Relaxed surfaces of ZrTaC2 (R-3m)

Miller indices refer to the conventional cell with roughly a = 3.2 Å, c = 15.9 Å. A slab's termination, or an adsorbate's site, needn't be the most stable one. Unless it was free, the lattice is the bulk crystal's, which may come from another functional.

A (10-14) slab (14 C, 7 Ta and 7 Zr atoms), relaxed in r2SCAN:
28
Lattice="3.23 0 0 0 6.4854 0 0 0 28.8183" pbc="T T F"
C 0 3.367 7.504
Zr 1.615 1.653 7.589
C 0 6.448 7.557
Ta 1.615 4.904 7.714
C 1.615 1.588 9.835
C 1.615 4.946 9.772
Ta 0 0.054 9.863
Zr 0 3.241 9.871
C 0 0.072 12.085
Ta 1.615 1.633 12.108
Zr 1.615 4.877 12.112
C 0 3.195 12.181
Zr 0 0 14.409
C 1.615 1.684 14.366
Ta 0 3.243 14.409
C 1.615 4.801 14.452
C 0 3.291 16.638
Zr 1.615 1.608 16.706
Ta 1.615 4.853 16.71
C 0 6.413 16.733
Zr 0 3.244 18.947
C 1.615 1.54 19.046
C 1.615 4.898 18.983
Ta 0 6.431 18.955
Ta 1.615 1.582 21.105
Zr 1.615 4.832 21.229
C 0 0.037 21.261
C 0 3.119 21.314
